Relaxed structures from a DFT study of S at the Σ5 (001) twist grain boundary in bcc Mo

They can include metastable forms and reference structures, such as a clean host or a free molecule. Learned potentials proposed many of the starting structures, and made any amorphous part.

A slab (Mo164), relaxed in r2SCAN with the first 32 atoms held:
164
Lattice="9.9636 0 0 0 9.9636 0 0 0 38.3" pbc="T T F"
Mo 6.091 0.108 15.738
Mo 8.925 0.887 15.743
Mo 5.013 2.987 15.703
Mo 1.109 5.09 15.738
Mo 3.943 5.869 15.743
Mo 0.031 7.969 15.703
Mo 1.841 2.189 15.95
Mo 8.189 3.787 15.952
Mo 6.823 7.171 15.95
Mo 3.207 8.769 15.952
Mo 3.747 1.057 17.239
Mo 6.282 4.921 17.241
Mo 8.729 6.039 17.239
Mo 1.3 9.903 17.241
Mo 6.525 2.136 17.725
Mo 3.495 3.86 17.706
Mo 1.543 7.118 17.725
Mo 8.477 8.842 17.706
Mo 9.441 1.721 18.032
Mo 0.591 4.265 18.031
Mo 4.458 6.703 18.032
Mo 5.572 9.247 18.031
Mo 1.653 2.368 19.405
Mo 8.374 3.621 19.4
Mo 6.635 7.35 19.405
Mo 3.392 8.603 19.4
Mo 7.506 0.505 19.589
Mo 4.61 1.551 19.585
Mo 5.417 4.436 19.588
Mo 2.524 5.487 19.589
Mo 9.592 6.533 19.585
Mo 0.435 9.418 19.588
Mo 8.781 1.112 6.501
Mo 2.247 1.887 6.505
Mo 4.793 3.103 6.502
Mo 8.228 3.883 6.505
Mo 0.807 5.094 6.502
Mo 4.244 5.871 6.502
Mo 6.787 7.081 6.505
Mo 0.257 7.862 6.502
Mo 2.804 9.077 6.505
Mo 6.234 9.853 6.501
Mo 1.018 0.01 7.945
Mo 4.032 0.99 7.945
Mo 6.994 2.002 7.942
Mo 0.048 2.982 7.941
Mo 3.009 3.993 7.944
Mo 6.026 4.977 7.946
Mo 8.988 5.987 7.946
Mo 2.041 6.971 7.944
Mo 5.002 7.982 7.941
Mo 8.02 8.962 7.942
Mo 6.014 0.004 9.538
Mo 9 0.996 9.539
Mo 5.012 2.99 9.535
Mo 8.008 3.985 9.55
Mo 1.026 4.988 9.538
Mo 4.024 5.976 9.538
Mo 7.006 6.978 9.55
Mo 0.038 7.973 9.535
Mo 2.029 1.994 9.55
Mo 3.021 8.969 9.55
Mo 1.035 0.001 11.111
Mo 4.016 0.998 11.111
Mo 7.006 1.997 11.099
Mo 0.035 2.99 11.098
Mo 3.024 3.984 11.099
Mo 6.018 4.982 11.109
Mo 8.996 5.981 11.109
Mo 2.026 6.979 11.1
Mo 5.016 7.973 11.098
Mo 8.008 8.967 11.098
Mo 6.013 0.009 12.675
Mo 9 0.99 12.675
Mo 2.018 1.998 12.721
Mo 5.015 2.992 12.666
Mo 8.017 3.982 12.721
Mo 1.026 4.994 12.673
Mo 4.024 5.969 12.674
Mo 6.997 6.979 12.721
Mo 0.035 7.971 12.666
Mo 3.032 8.964 12.721
Mo 7.007 2.014 14.229
Mo 0.034 2.988 14.222
Mo 3.026 3.966 14.23
Mo 2.024 6.995 14.23
Mo 5.016 7.973 14.222
Mo 8.007 8.948 14.229
Mo 1.073 0.007 14.261
Mo 3.977 0.989 14.26
Mo 6.052 4.992 14.26
Mo 8.962 5.969 14.259
Mo 2.524 0.506 21.052
Mo 9.502 1.538 21.054
Mo 6.528 2.495 21.065
Mo 3.501 3.498 21.064
Mo 0.53 4.457 21.054
Mo 7.506 5.487 21.051
Mo 4.52 6.52 21.054
Mo 1.546 7.477 21.066
Mo 8.483 8.48 21.064
Mo 5.512 9.439 21.055
Mo 1.531 2.492 22.621
Mo 8.502 3.506 22.622
Mo 6.512 7.473 22.621
Mo 3.52 8.488 22.622
Mo 7.506 0.508 22.657
Mo 4.52 1.505 22.658
Mo 5.512 4.494 22.658
Mo 2.524 5.49 22.658
Mo 9.502 6.487 22.658
Mo 0.53 9.476 22.657
Mo 2.525 0.508 24.197
Mo 9.5 1.512 24.196
Mo 6.515 2.503 24.195
Mo 3.521 3.496 24.202
Mo 0.535 4.495 24.196
Mo 7.506 5.49 24.197
Mo 4.518 6.493 24.196
Mo 1.533 7.485 24.195
Mo 8.503 8.478 24.202
Mo 5.516 9.477 24.196
Mo 7.506 0.515 25.803
Mo 4.527 1.51 25.802
Mo 1.533 2.504 25.781
Mo 8.502 3.499 25.795
Mo 5.516 4.496 25.802
Mo 2.524 5.497 25.804
Mo 9.508 6.492 25.802
Mo 6.514 7.486 25.782
Mo 3.52 8.481 25.795
Mo 0.534 9.478 25.802
Mo 2.526 0.504 27.344
Mo 9.492 1.511 27.341
Mo 6.514 2.506 27.317
Mo 3.534 3.502 27.345
Mo 0.535 4.51 27.34
Mo 7.508 5.486 27.344
Mo 4.51 6.492 27.342
Mo 1.532 7.488 27.317
Mo 8.516 8.483 27.344
Mo 5.517 9.492 27.34
Mo 1.531 2.507 28.898
Mo 6.513 7.489 28.899
Mo 7.489 0.525 28.981
Mo 4.531 1.533 28.983
Mo 8.497 3.486 28.982
Mo 5.537 4.491 28.982
Mo 2.506 5.507 28.981
Mo 9.511 6.514 28.984
Mo 3.516 8.467 28.981
Mo 0.555 9.473 28.981
Mo 6.518 2.51 30.324
Mo 1.533 7.494 30.324
Mo 2.544 0.647 30.421
Mo 9.633 1.498 30.42
Mo 3.393 3.522 30.423
Mo 0.519 4.373 30.419
Mo 7.521 5.63 30.422
Mo 4.649 6.481 30.421
Mo 8.374 8.503 30.423
Mo 5.5 9.355 30.419
Mo 1.53 2.512 31.804
Mo 6.511 7.496 31.805

A slab (Mo163S), relaxed in r2SCAN with the first 32 atoms held:
164
Lattice="9.9636 0 0 0 9.9636 0 0 0 38.3" pbc="T T F"
Mo 6.091 0.108 15.738
Mo 8.925 0.887 15.743
Mo 5.013 2.987 15.703
Mo 1.109 5.09 15.738
Mo 3.943 5.869 15.743
Mo 0.031 7.969 15.703
Mo 1.841 2.189 15.95
Mo 8.189 3.787 15.952
Mo 6.823 7.171 15.95
Mo 3.207 8.769 15.952
Mo 3.747 1.057 17.239
Mo 6.282 4.921 17.241
Mo 8.729 6.039 17.239
Mo 1.3 9.903 17.241
Mo 6.525 2.136 17.725
Mo 3.495 3.86 17.706
Mo 1.543 7.118 17.725
Mo 8.477 8.842 17.706
Mo 9.441 1.721 18.032
Mo 0.591 4.265 18.031
Mo 4.458 6.703 18.032
Mo 5.572 9.247 18.031
Mo 1.653 2.368 19.405
Mo 8.374 3.621 19.4
Mo 6.635 7.35 19.405
Mo 3.392 8.603 19.4
Mo 7.506 0.505 19.589
Mo 4.61 1.551 19.585
Mo 5.417 4.436 19.588
Mo 2.524 5.487 19.589
Mo 9.592 6.533 19.585
Mo 0.435 9.418 19.588
S 3.94 0.865 5.388
Mo 2.988 8.81 6.45
Mo 5.991 0.092 6.52
Mo 8.905 0.829 6.546
Mo 2.108 2.059 6.526
Mo 8.12 4.142 6.535
Mo 0.967 4.764 6.528
Mo 3.962 6.228 6.518
Mo 6.888 6.808 6.54
Mo 0.223 8.119 6.509
Mo 1.022 0.02 7.949
Mo 4.041 1.034 7.948
Mo 7.021 1.953 7.927
Mo 0 2.974 7.941
Mo 2.999 3.976 7.945
Mo 9.002 5.986 7.927
Mo 5.03 7.979 7.946
Mo 8.021 8.926 7.926
Mo 6.03 5.001 7.967
Mo 1.998 6.957 7.982
Mo 6.025 -0.001 9.545
Mo 8.98 0.992 9.543
Mo 5.019 2.991 9.493
Mo 1.034 4.972 9.531
Mo 4.013 5.968 9.547
Mo 3.031 8.985 9.518
Mo 2.019 2.003 9.56
Mo 8 3.98 9.558
Mo 7.009 6.956 9.56
Mo 0.03 7.967 9.565
Mo 4.02 1.008 11.095
Mo 6.996 1.999 11.096
Mo 0.029 2.982 11.101
Mo 3.032 3.978 11.099
Mo 6.01 4.979 11.12
Mo 8.991 5.978 11.111
Mo 2.025 6.964 11.116
Mo 5.014 7.974 11.098
Mo 8.006 8.967 11.096
Mo 1.041 9.961 11.109
Mo 6.009 0.007 12.675
Mo 9 0.981 12.674
Mo 2.014 1.997 12.726
Mo 5.012 2.984 12.659
Mo 8.014 3.982 12.725
Mo 1.03 4.991 12.668
Mo 4.022 5.97 12.678
Mo 6.998 6.974 12.717
Mo 0.036 7.972 12.674
Mo 3.032 8.963 12.708
Mo 7.003 2.012 14.227
Mo 0.032 2.986 14.226
Mo 3.025 3.964 14.226
Mo 2.026 6.995 14.237
Mo 5.015 7.971 14.222
Mo 8.004 8.948 14.231
Mo 1.072 0.005 14.262
Mo 3.977 0.984 14.258
Mo 6.053 4.991 14.262
Mo 8.959 5.969 14.262
Mo 2.522 0.504 21.051
Mo 9.501 1.536 21.055
Mo 6.526 2.494 21.066
Mo 3.499 3.496 21.064
Mo 0.528 4.455 21.055
Mo 7.504 5.486 21.051
Mo 4.519 6.518 21.055
Mo 1.544 7.476 21.066
Mo 8.481 8.477 21.064
Mo 5.51 9.437 21.054
Mo 1.528 2.488 22.621
Mo 8.499 3.503 22.622
Mo 6.51 7.469 22.621
Mo 3.518 8.484 22.622
Mo 7.503 0.505 22.658
Mo 4.517 1.502 22.659
Mo 5.509 4.49 22.658
Mo 2.522 5.486 22.658
Mo 9.499 6.483 22.658
Mo 0.527 9.472 22.658
Mo 2.521 0.503 24.197
Mo 9.496 1.506 24.197
Mo 6.511 2.498 24.196
Mo 3.518 3.491 24.203
Mo 0.531 4.49 24.196
Mo 7.503 5.484 24.197
Mo 4.514 6.488 24.197
Mo 1.529 7.479 24.196
Mo 8.499 8.473 24.203
Mo 5.513 9.471 24.196
Mo 7.502 0.508 25.804
Mo 4.522 1.503 25.803
Mo 1.528 2.497 25.782
Mo 8.497 3.492 25.795
Mo 5.511 4.488 25.803
Mo 2.52 5.489 25.804
Mo 9.504 6.484 25.803
Mo 6.51 7.479 25.782
Mo 3.515 8.474 25.796
Mo 0.529 9.47 25.803
Mo 2.521 0.495 27.344
Mo 9.487 1.502 27.342
Mo 6.509 2.497 27.317
Mo 3.529 3.493 27.345
Mo 0.53 4.501 27.341
Mo 7.503 5.477 27.344
Mo 4.505 6.484 27.342
Mo 1.527 7.479 27.317
Mo 8.511 8.475 27.345
Mo 5.512 9.483 27.341
Mo 1.526 2.496 28.899
Mo 6.508 7.478 28.9
Mo 7.484 0.514 28.982
Mo 4.525 1.522 28.984
Mo 8.492 3.475 28.983
Mo 5.531 4.481 28.982
Mo 2.502 5.496 28.982
Mo 9.507 6.504 28.984
Mo 3.51 8.457 28.983
Mo 0.549 9.463 28.982
Mo 6.509 2.499 30.324
Mo 1.528 7.481 30.324
Mo 2.535 0.635 30.422
Mo 9.626 1.488 30.421
Mo 3.388 3.509 30.424
Mo 0.515 4.362 30.42
Mo 7.517 5.617 30.422
Mo 4.644 6.47 30.421
Mo 8.37 8.491 30.424
Mo 5.497 9.343 30.42
Mo 1.526 2.5 31.805
Mo 6.507 7.481 31.805

A slab (Mo163S), relaxed in r2SCAN with the first 32 atoms held:
164
Lattice="9.9636 0 0 0 9.9636 0 0 0 38.3" pbc="T T F"
Mo 6.091 0.108 15.738
Mo 8.925 0.887 15.743
Mo 5.013 2.987 15.703
Mo 1.109 5.09 15.738
Mo 3.943 5.869 15.743
Mo 0.031 7.969 15.703
Mo 1.841 2.189 15.95
Mo 8.189 3.787 15.952
Mo 6.823 7.171 15.95
Mo 3.207 8.769 15.952
Mo 3.747 1.057 17.239
Mo 6.282 4.921 17.241
Mo 8.729 6.039 17.239
Mo 1.3 9.903 17.241
Mo 6.525 2.136 17.725
Mo 3.495 3.86 17.706
Mo 1.543 7.118 17.725
Mo 8.477 8.842 17.706
Mo 9.441 1.721 18.032
Mo 0.591 4.265 18.031
Mo 4.458 6.703 18.032
Mo 5.572 9.247 18.031
Mo 1.653 2.368 19.405
Mo 8.374 3.621 19.4
Mo 6.635 7.35 19.405
Mo 3.392 8.603 19.4
Mo 7.506 0.505 19.589
Mo 4.61 1.551 19.585
Mo 5.417 4.436 19.588
Mo 2.524 5.487 19.589
Mo 9.592 6.533 19.585
Mo 0.435 9.418 19.588
S 0.885 0.075 5.388
Mo 8.837 1.042 6.446
Mo 6.264 0.056 6.515
Mo 2.094 1.902 6.527
Mo 4.799 3.039 6.528
Mo 8.157 3.799 6.51
Mo 0.858 5.084 6.542
Mo 4.183 5.863 6.53
Mo 6.845 7.092 6.542
Mo 0.126 7.98 6.519
Mo 4.009 1.015 7.947
Mo 0.055 2.994 7.943
Mo 3.011 4.016 7.94
Mo 6.02 4.981 7.925
Mo 8.961 5.959 7.932
Mo 1.988 6.962 7.93
Mo 8.014 8.95 7.948
Mo 1.066 9.942 7.945
Mo 6.988 2.021 7.983
Mo 5.032 7.949 7.959
Mo 6.004 0.009 9.547
Mo 9.022 0.985 9.507
Mo 5.003 2.982 9.527
Mo 1.03 5.005 9.542
Mo 4.017 5.979 9.547
Mo 0.031 7.956 9.543
Mo 3.026 8.959 9.506
Mo 2.037 1.997 9.559
Mo 8.002 3.989 9.579
Mo 6.99 6.975 9.561
Mo 4.008 0.988 11.11
Mo 6.992 1.993 11.114
Mo 0.031 2.98 11.097
Mo 3.018 3.986 11.1
Mo 6.016 4.985 11.111
Mo 9 5.977 11.108
Mo 2.031 6.988 11.098
Mo 5.017 7.976 11.107
Mo 8.01 8.964 11.097
Mo 1.045 9.957 11.094
Mo 6.012 0.005 12.678
Mo 9.005 0.989 12.662
Mo 2.018 1.997 12.723
Mo 5.019 2.986 12.658
Mo 8.016 3.98 12.73
Mo 1.024 4.991 12.672
Mo 4.021 5.967 12.677
Mo 6.994 6.977 12.72
Mo 0.032 7.969 12.668
Mo 3.028 8.963 12.714
Mo 7.007 2.013 14.235
Mo 0.032 2.987 14.223
Mo 3.022 3.965 14.232
Mo 2.024 6.994 14.228
Mo 5.015 7.97 14.224
Mo 8.009 8.947 14.229
Mo 1.07 0.007 14.258
Mo 3.977 0.988 14.255
Mo 6.05 4.99 14.263
Mo 8.961 5.969 14.262
Mo 2.522 0.504 21.052
Mo 9.5 1.536 21.055
Mo 6.526 2.493 21.066
Mo 3.499 3.496 21.064
Mo 0.528 4.455 21.054
Mo 7.504 5.486 21.051
Mo 4.519 6.518 21.054
Mo 1.544 7.476 21.066
Mo 8.481 8.478 21.064
Mo 5.51 9.436 21.055
Mo 1.528 2.488 22.621
Mo 8.499 3.503 22.622
Mo 6.51 7.469 22.621
Mo 3.518 8.484 22.622
Mo 7.503 0.504 22.658
Mo 4.517 1.502 22.658
Mo 5.509 4.49 22.658
Mo 2.521 5.486 22.658
Mo 9.499 6.483 22.658
Mo 0.527 9.472 22.658
Mo 2.521 0.503 24.197
Mo 9.496 1.506 24.197
Mo 6.511 2.498 24.196
Mo 3.518 3.491 24.203
Mo 0.531 4.489 24.196
Mo 7.503 5.484 24.197
Mo 4.514 6.488 24.197
Mo 1.529 7.479 24.196
Mo 8.499 8.473 24.203
Mo 5.513 9.471 24.196
Mo 7.502 0.508 25.804
Mo 4.522 1.503 25.803
Mo 1.528 2.497 25.782
Mo 8.497 3.492 25.795
Mo 5.511 4.488 25.802
Mo 2.52 5.49 25.804
Mo 9.504 6.484 25.803
Mo 6.51 7.479 25.782
Mo 3.515 8.474 25.796
Mo 0.53 9.47 25.803
Mo 2.521 0.495 27.344
Mo 9.487 1.502 27.342
Mo 6.509 2.498 27.317
Mo 3.529 3.493 27.345
Mo 0.53 4.501 27.341
Mo 7.503 5.477 27.344
Mo 4.505 6.484 27.342
Mo 1.527 7.479 27.317
Mo 8.511 8.475 27.345
Mo 5.512 9.483 27.341
Mo 1.526 2.496 28.899
Mo 6.508 7.478 28.899
Mo 7.484 0.514 28.982
Mo 4.525 1.522 28.984
Mo 8.492 3.475 28.983
Mo 5.531 4.481 28.982
Mo 2.502 5.496 28.982
Mo 9.507 6.504 28.984
Mo 3.511 8.457 28.983
Mo 0.549 9.463 28.982
Mo 6.51 2.5 30.324
Mo 1.528 7.481 30.324
Mo 2.535 0.635 30.422
Mo 9.626 1.488 30.421
Mo 3.388 3.509 30.424
Mo 0.515 4.362 30.42
Mo 7.517 5.617 30.422
Mo 4.644 6.47 30.421
Mo 8.37 8.491 30.424
Mo 5.497 9.343 30.42
Mo 1.526 2.5 31.806
Mo 6.507 7.482 31.806

A slab (Mo163), relaxed in r2SCAN with the first 32 atoms held:
163
Lattice="9.9636 0 0 0 9.9636 0 0 0 38.3" pbc="T T F"
Mo 6.091 0.108 15.738
Mo 8.925 0.887 15.743
Mo 5.013 2.987 15.703
Mo 1.109 5.09 15.738
Mo 3.943 5.869 15.743
Mo 0.031 7.969 15.703
Mo 1.841 2.189 15.95
Mo 8.189 3.787 15.952
Mo 6.823 7.171 15.95
Mo 3.207 8.769 15.952
Mo 3.747 1.057 17.239
Mo 6.282 4.921 17.241
Mo 8.729 6.039 17.239
Mo 1.3 9.903 17.241
Mo 6.525 2.136 17.725
Mo 3.495 3.86 17.706
Mo 1.543 7.118 17.725
Mo 8.477 8.842 17.706
Mo 9.441 1.721 18.032
Mo 0.591 4.265 18.031
Mo 4.458 6.703 18.032
Mo 5.572 9.247 18.031
Mo 1.653 2.368 19.405
Mo 8.374 3.621 19.4
Mo 6.635 7.35 19.405
Mo 3.392 8.603 19.4
Mo 7.506 0.505 19.589
Mo 4.61 1.551 19.585
Mo 5.417 4.436 19.588
Mo 2.524 5.487 19.589
Mo 9.592 6.533 19.585
Mo 0.435 9.418 19.588
Mo 8.768 1.102 6.506
Mo 4.9 3.06 6.54
Mo 8.173 3.867 6.524
Mo 0.945 5.086 6.546
Mo 4.218 5.832 6.52
Mo 6.791 7.073 6.523
Mo 6.243 9.909 6.526
Mo 2.07 1.906 6.58
Mo 0.11 7.981 6.577
Mo 4.007 1.015 7.933
Mo 0.065 2.984 7.937
Mo 3.01 3.975 7.923
Mo 9.006 5.985 7.916
Mo 2.004 6.974 7.932
Mo 8.04 8.948 7.945
Mo 1.051 9.961 7.933
Mo 6.996 2.013 7.966
Mo 6.034 4.969 7.952
Mo 5.032 7.961 7.967
Mo 6.009 0.007 9.543
Mo 9.02 0.986 9.524
Mo 4.999 2.98 9.541
Mo 1.037 5.002 9.543
Mo 4.024 5.98 9.537
Mo 3.031 8.965 9.509
Mo 2.031 1.991 9.569
Mo 8.014 3.986 9.576
Mo 7.005 6.979 9.551
Mo 0.047 7.964 9.557
Mo 4.012 0.986 11.108
Mo 6.996 1.996 11.106
Mo 0.035 2.982 11.101
Mo 3.027 3.983 11.097
Mo 6.022 4.985 11.114
Mo 9.007 5.98 11.107
Mo 2.035 6.986 11.097
Mo 5.018 7.972 11.108
Mo 8.012 8.966 11.1
Mo 1.048 9.956 11.105
Mo 6.015 0.005 12.677
Mo 9.005 0.99 12.666
Mo 2.02 1.998 12.727
Mo 5.019 2.987 12.663
Mo 8.018 3.982 12.728
Mo 1.027 4.993 12.671
Mo 4.025 5.966 12.674
Mo 6.997 6.977 12.716
Mo 0.034 7.968 12.672
Mo 3.032 8.962 12.712
Mo 7.007 2.013 14.231
Mo 0.034 2.988 14.224
Mo 3.025 3.965 14.228
Mo 2.025 6.993 14.227
Mo 5.016 7.97 14.222
Mo 8.007 8.947 14.229
Mo 1.071 0.006 14.258
Mo 3.977 0.988 14.254
Mo 6.051 4.99 14.261
Mo 8.961 5.968 14.26
Mo 2.521 0.504 21.052
Mo 9.5 1.537 21.055
Mo 6.525 2.493 21.066
Mo 3.498 3.496 21.064
Mo 0.527 4.455 21.054
Mo 7.503 5.486 21.051
Mo 4.518 6.519 21.054
Mo 1.544 7.476 21.066
Mo 8.48 8.478 21.064
Mo 5.509 9.437 21.055
Mo 1.526 2.488 22.621
Mo 8.498 3.503 22.622
Mo 6.508 7.47 22.621
Mo 3.516 8.485 22.622
Mo 7.502 0.505 22.658
Mo 4.516 1.502 22.658
Mo 5.507 4.49 22.658
Mo 2.52 5.487 22.658
Mo 9.497 6.484 22.658
Mo 0.525 9.472 22.658
Mo 2.518 0.504 24.197
Mo 9.494 1.507 24.196
Mo 6.509 2.499 24.195
Mo 3.515 3.492 24.202
Mo 0.528 4.49 24.196
Mo 7.5 5.485 24.197
Mo 4.512 6.489 24.196
Mo 1.527 7.48 24.195
Mo 8.497 8.474 24.203
Mo 5.51 9.472 24.196
Mo 7.498 0.509 25.804
Mo 4.519 1.504 25.802
Mo 1.525 2.498 25.782
Mo 8.494 3.493 25.795
Mo 5.508 4.489 25.802
Mo 2.517 5.491 25.804
Mo 9.501 6.486 25.802
Mo 6.506 7.48 25.782
Mo 3.512 8.475 25.795
Mo 0.526 9.471 25.802
Mo 2.518 0.496 27.344
Mo 9.483 1.503 27.341
Mo 6.505 2.499 27.317
Mo 3.525 3.494 27.344
Mo 0.526 4.502 27.341
Mo 7.499 5.478 27.344
Mo 4.501 6.485 27.341
Mo 1.523 7.481 27.317
Mo 8.507 8.476 27.344
Mo 5.508 9.484 27.341
Mo 1.522 2.498 28.899
Mo 6.503 7.48 28.899
Mo 7.479 0.516 28.981
Mo 4.52 1.523 28.983
Mo 8.488 3.477 28.982
Mo 5.527 4.483 28.981
Mo 2.498 5.498 28.981
Mo 9.502 6.505 28.983
Mo 3.506 8.458 28.982
Mo 0.545 9.465 28.981
Mo 6.504 2.501 30.323
Mo 1.522 7.483 30.323
Mo 2.53 0.637 30.421
Mo 9.621 1.49 30.42
Mo 3.384 3.511 30.423
Mo 0.51 4.364 30.419
Mo 7.512 5.619 30.421
Mo 4.639 6.471 30.42
Mo 8.365 8.492 30.423
Mo 5.492 9.346 30.419
Mo 1.52 2.502 31.804
Mo 6.502 7.484 31.804

A slab (Mo164), relaxed in r2SCAN with the first 32 atoms held:
164
Lattice="9.9636 0 0 0 9.9636 0 0 0 38.3" pbc="T T F"
Mo 6.091 0.108 15.738
Mo 8.925 0.887 15.743
Mo 5.013 2.987 15.703
Mo 1.109 5.09 15.738
Mo 3.943 5.869 15.743
Mo 0.031 7.969 15.703
Mo 1.841 2.189 15.95
Mo 8.189 3.787 15.952
Mo 6.823 7.171 15.95
Mo 3.207 8.769 15.952
Mo 3.747 1.057 17.239
Mo 6.282 4.921 17.241
Mo 8.729 6.039 17.239
Mo 1.3 9.903 17.241
Mo 6.525 2.136 17.725
Mo 3.495 3.86 17.706
Mo 1.543 7.118 17.725
Mo 8.477 8.842 17.706
Mo 9.441 1.721 18.032
Mo 0.591 4.265 18.031
Mo 4.458 6.703 18.032
Mo 5.572 9.247 18.031
Mo 1.653 2.368 19.405
Mo 8.374 3.621 19.4
Mo 6.635 7.35 19.405
Mo 3.392 8.603 19.4
Mo 7.506 0.505 19.589
Mo 4.61 1.551 19.585
Mo 5.417 4.436 19.588
Mo 2.524 5.487 19.589
Mo 9.592 6.533 19.585
Mo 0.435 9.418 19.588
Mo 8.78 1.11 6.5
Mo 2.246 1.884 6.504
Mo 4.793 3.098 6.502
Mo 8.227 3.88 6.503
Mo 0.807 5.093 6.5
Mo 4.242 5.867 6.5
Mo 6.788 7.08 6.504
Mo 0.258 7.861 6.5
Mo 2.804 9.077 6.503
Mo 6.234 9.851 6.5
Mo 1.017 0.009 7.945
Mo 4.032 0.988 7.945
Mo 6.994 2 7.942
Mo 0.048 2.981 7.94
Mo 3.009 3.992 7.943
Mo 6.026 4.975 7.944
Mo 8.988 5.986 7.944
Mo 2.042 6.969 7.942
Mo 5.002 7.98 7.939
Mo 8.02 8.96 7.941
Mo 6.014 0.002 9.538
Mo 8.999 0.995 9.538
Mo 2.029 1.992 9.55
Mo 5.012 2.989 9.534
Mo 8.007 3.984 9.549
Mo 1.026 4.987 9.537
Mo 4.024 5.974 9.538
Mo 7.006 6.977 9.549
Mo 0.038 7.972 9.534
Mo 3.021 8.968 9.55
Mo 1.034 0 11.111
Mo 4.015 0.997 11.111
Mo 7.005 1.995 11.098
Mo 0.035 2.989 11.098
Mo 3.024 3.983 11.099
Mo 6.018 4.981 11.108
Mo 8.996 5.98 11.108
Mo 2.026 6.978 11.099
Mo 5.015 7.971 11.098
Mo 8.008 8.965 11.098
Mo 6.013 0.007 12.674
Mo 9 0.989 12.675
Mo 2.018 1.997 12.721
Mo 5.014 2.991 12.665
Mo 8.017 3.981 12.72
Mo 1.026 4.992 12.673
Mo 4.023 5.968 12.674
Mo 6.997 6.978 12.721
Mo 0.035 7.97 12.665
Mo 3.032 8.963 12.72
Mo 7.006 2.013 14.229
Mo 0.034 2.988 14.222
Mo 3.026 3.966 14.229
Mo 2.024 6.994 14.23
Mo 5.016 7.972 14.222
Mo 8.007 8.947 14.229
Mo 1.073 0.007 14.261
Mo 3.977 0.988 14.26
Mo 6.051 4.991 14.26
Mo 8.962 5.968 14.259
Mo 2.522 0.504 21.052
Mo 9.501 1.536 21.055
Mo 6.526 2.493 21.066
Mo 3.5 3.496 21.064
Mo 0.528 4.455 21.054
Mo 7.504 5.486 21.051
Mo 4.519 6.518 21.054
Mo 1.544 7.475 21.066
Mo 8.481 8.478 21.064
Mo 5.51 9.437 21.055
Mo 1.528 2.488 22.621
Mo 8.499 3.503 22.622
Mo 6.51 7.47 22.621
Mo 3.517 8.484 22.622
Mo 7.503 0.505 22.658
Mo 4.517 1.502 22.658
Mo 5.509 4.49 22.658
Mo 2.521 5.487 22.658
Mo 9.499 6.483 22.659
Mo 0.527 9.472 22.658
Mo 2.521 0.503 24.197
Mo 9.496 1.506 24.197
Mo 6.511 2.498 24.196
Mo 3.517 3.491 24.203
Mo 0.531 4.49 24.196
Mo 7.502 5.484 24.197
Mo 4.514 6.488 24.197
Mo 1.529 7.48 24.196
Mo 8.499 8.473 24.203
Mo 5.513 9.471 24.196
Mo 7.501 0.508 25.804
Mo 4.521 1.503 25.803
Mo 1.528 2.497 25.782
Mo 8.497 3.492 25.796
Mo 5.511 4.489 25.802
Mo 2.52 5.49 25.804
Mo 9.503 6.485 25.803
Mo 6.509 7.479 25.782
Mo 3.515 8.474 25.796
Mo 0.529 9.47 25.803
Mo 2.521 0.495 27.344
Mo 9.486 1.502 27.342
Mo 6.508 2.498 27.317
Mo 3.529 3.493 27.345
Mo 0.53 4.501 27.341
Mo 7.503 5.477 27.344
Mo 4.505 6.484 27.342
Mo 1.527 7.479 27.317
Mo 8.511 8.475 27.345
Mo 5.511 9.483 27.341
Mo 1.526 2.497 28.899
Mo 6.507 7.478 28.899
Mo 7.484 0.514 28.982
Mo 4.524 1.522 28.984
Mo 8.492 3.475 28.983
Mo 5.531 4.481 28.982
Mo 2.502 5.496 28.982
Mo 9.506 6.504 28.984
Mo 3.51 8.457 28.983
Mo 0.549 9.463 28.982
Mo 6.509 2.5 30.324
Mo 1.527 7.481 30.324
Mo 2.535 0.636 30.422
Mo 9.626 1.488 30.421
Mo 3.388 3.509 30.424
Mo 0.515 4.362 30.42
Mo 7.517 5.618 30.422
Mo 4.644 6.47 30.421
Mo 8.369 8.491 30.424
Mo 5.497 9.343 30.42
Mo 1.525 2.5 31.806
Mo 6.507 7.482 31.806
